Relaxed crystal structures

MgCdSn2P4 (P2221), relaxed in r2SCAN:
{"group": "P222_1", "cell": {"a": 5.911, "b": 11.54, "c": 5.924}, "sites": [["Mg", "2c", 0, 0.1236, 0.25], ["Cd", "2d", 0.5, 0.373, 0.25], ["Sn", "2c", 0, 0.6252, 0.25], ["Sn", "2d", 0.5, 0.8755, 0.25], ["P", "2a", 0.7451, 0, 0], ["P", "2b", 0.7561, 0.5, 0], ["P", "4e", 0.2467, 0.2479, 0.9939]]}

MgCdSn2P4 (Pc), relaxed in r2SCAN:
{"group": "Pc", "cell": {"a": 6.798, "b": 7.133, "c": 10.757, "beta": 129.16}, "sites": [["Mg", "2a", 0, 0.1626, 0], ["Cd", "2a", 0.2539, 0.3377, 0.7525], ["Sn", "2a", 0.5032, 0.1724, 0.5024], ["Sn", "2a", 0.7507, 0.3273, 0.2501], ["P", "2a", 0.124, 0.3225, 0.2516], ["P", "2a", 0.3796, 0.1605, 0.0042], ["P", "2a", 0.6327, 0.3383, 0.7509], ["P", "2a", 0.8712, 0.1715, 0.4987]]}

MgCdSn2P4 (I-42m), relaxed in r2SCAN:
{"group": "I-42m", "cell": {"a": 5.789, "c": 12.012}, "sites": [["Mg", "2a", 0, 0, 0], ["Cd", "2b", 0, 0, 0.5], ["Sn", "4d", 0, 0.5, 0.25], ["P", "8i", 0.2468, 0.2468, 0.1253]]}
